Relaxed surfaces of In3GaTe4 (I-42m)

Miller indices refer to the conventional cell with roughly a = 8.6 Å, c = 7.0 Å. A slab's termination, or an adsorbate's site, needn't be the most stable one. Unless it was free, the lattice is the bulk crystal's, which may come from another functional.

A (110) slab (3 Ga, 9 In and 12 Te atoms), relaxed in r2SCAN with the first 12 atoms held:
24
Lattice="7.0001 0 0 -3.4852 6.0708 0 0 0 32.5139" pbc="T T F"
Te 0.817 1.411 12.303
In 4.379 1.518 13.228
In -0.864 4.553 13.228
Te 2.574 4.447 14.153
In 0 0 16.257
Te 2.761 0.57 16.257
Te -0.881 2.678 16.257
Ga 1.757 3.035 16.257
Te 2.574 4.447 18.361
In 4.379 1.518 19.286
In -0.864 4.553 19.286
Te 0.817 1.411 20.211
In 4.619 1.669 7.636
Te 0.846 1.329 8.088
In 1.692 3.021 10.152
Te 4.474 3.556 10.249
Te 0.9 5.73 10.179
Ga -3.455 6.053 10.199
Te 4.474 3.556 22.264
Te 0.9 5.73 22.335
Ga -3.455 6.053 22.315
In 1.692 3.021 22.361
Te 0.846 1.329 24.426
In 4.619 1.669 24.878

A (110) slab (3 Ga, 9 In and 12 Te atoms), relaxed in r2SCAN with the first 12 atoms held:
24
Lattice="7.0001 0 0 -3.4852 6.0708 0 0 0 31.5891" pbc="T T F"
Te 0.817 1.411 12.303
In 4.379 1.518 13.228
In -0.864 4.553 13.228
Te 2.574 4.447 14.153
In 0 0 16.257
Te 2.761 0.57 16.257
Te -0.881 2.678 16.257
Ga 1.757 3.035 16.257
Te 2.574 4.447 18.361
In 4.379 1.518 19.286
In -0.864 4.553 19.286
Te 0.817 1.411 20.211
In 3.525 0.019 7.169
In -1.739 3.066 7.169
Te 0.831 1.435 8.06
Te 4.525 3.618 10.15
Te 0.884 5.726 10.15
Ga 0.014 0.024 10.187
In 1.759 3.037 10.219
Te 4.483 3.542 22.119
Te 0.839 5.651 22.119
Ga 3.479 6.008 22.259
In 1.724 2.978 22.412
Te 0.738 1.275 24.348

A (310) slab (4 Ga, 12 In and 16 Te atoms), relaxed in r2SCAN with the first 12 atoms held:
32
Lattice="7.0149 0 0 -3.5074 13.546 0 0 0 26.2316" pbc="T T F"
Te -1.631 7.187 10.934
Ga 0 0 11.761
In 3.507 0 11.761
Te 1.877 6.359 12.588
Te 1.631 1.882 12.702
In 0 9.482 13.116
In 3.507 9.482 13.116
Te 5.138 3.536 13.529
Te 1.877 12.605 13.643
In 0 5.418 14.47
Ga 3.507 5.418 14.47
Te -1.631 11.778 15.298
Te -1.473 8.904 7.115
In -0.274 11.766 8.031
Te 1.744 6.183 8.134
In 3.581 8.185 8.942
Ga 0.061 7.999 9.057
Te 5.389 0.798 9.851
Te 1.629 9.963 9.957
In 3.075 4.571 10.385
In -0.815 3.85 10.563
Te -1.868 11.631 10.892
Te -1.88 7.326 15.353
In 0.896 1.55 15.73
In 4.001 0.843 15.803
Te 1.677 9.004 16.277
Te 1.888 4.574 16.36
Ga -0.037 10.799 17.248
In 3.479 10.98 17.221
In 3.686 7.245 18.234
Te 1.535 12.749 18.176
Te -1.709 9.963 19.075

A (100) slab (3 Ga, 9 In and 12 Te atoms), relaxed in r2SCAN with the first 8 atoms held:
24
Lattice="7.0149 0 0 0 8.5673 0 0 0 25.883" pbc="T T F"
Te 1.631 2.796 11.454
Te 5.384 5.771 11.454
In 0 0 12.941
In 3.507 0 12.941
Ga 0 4.284 12.941
In 3.507 4.284 12.941
Te 5.384 2.796 14.429
Te 1.631 5.771 14.429
Te 1.901 1.519 7.216
Te 5.114 7.048 7.216
In 0 0 8.573
Ga 3.507 0 8.634
In 0 4.284 8.921
In 3.507 4.284 8.878
Te 5.161 1.477 10.17
Te 1.854 7.09 10.17
Te 1.854 1.477 15.713
Te 5.161 7.09 15.713
In 0 4.284 16.962
In 3.507 4.284 17.005
Ga 3.507 0 17.249
In 0 0 17.31
Te 5.114 1.519 18.667
Te 1.901 7.048 18.667

A (321) slab (5 Ga, 15 In and 20 Te atoms), relaxed in r2SCAN with the first 16 atoms held:
40
Lattice="7.0001 0 0 1.787 16.3413 0 0 0 25" pbc="T T F"
Te 8.034 15.724 10.561
In 4.379 7.024 10.773
In 5.272 15.195 10.773
Te 6.06 3.763 11.078
Te 0.817 7.268 11.671
In 2.621 4.205 11.898
Ga 3.515 12.376 11.898
Te 7.877 12.044 12.03
Te 4.519 10.086 12.812
In 0.864 1.386 13.023
In 1.757 9.556 13.023
Te 4.332 14.466 13.329
Te 4.302 1.63 13.922
Ga 7 6.737 14.148
In 7.894 14.908 14.148
Te 4.362 6.406 14.281
Te 5.989 2.19 7.17
Te 6.192 7.036 7.627
In 2.619 15.956 7.7
Ga 1.657 7.327 8.278
Te 2.78 5.022 8.386
In 7.008 4.433 8.487
Te 2.847 9.53 8.57
In 7.988 12.079 8.832
Te 4.254 12.937 9.435
In 5.812 9.773 9.53
Ga 5.233 1.694 9.633
Te 2.59 1.33 9.813
Te 1.014 4.463 15.047
In 5.262 3.881 15.313
In 6.534 12.05 15.453
Te 7.899 8.801 15.581
In 4.278 9.697 16.037
Ga 3.459 1.142 16.418
Te 0.831 0.746 16.484
In 3.689 14.544 16.524
Te 2.374 12.18 16.556
In 2.762 6.015 17.211
Te 6.28 15.146 17.237
Te 4.276 3.213 17.827
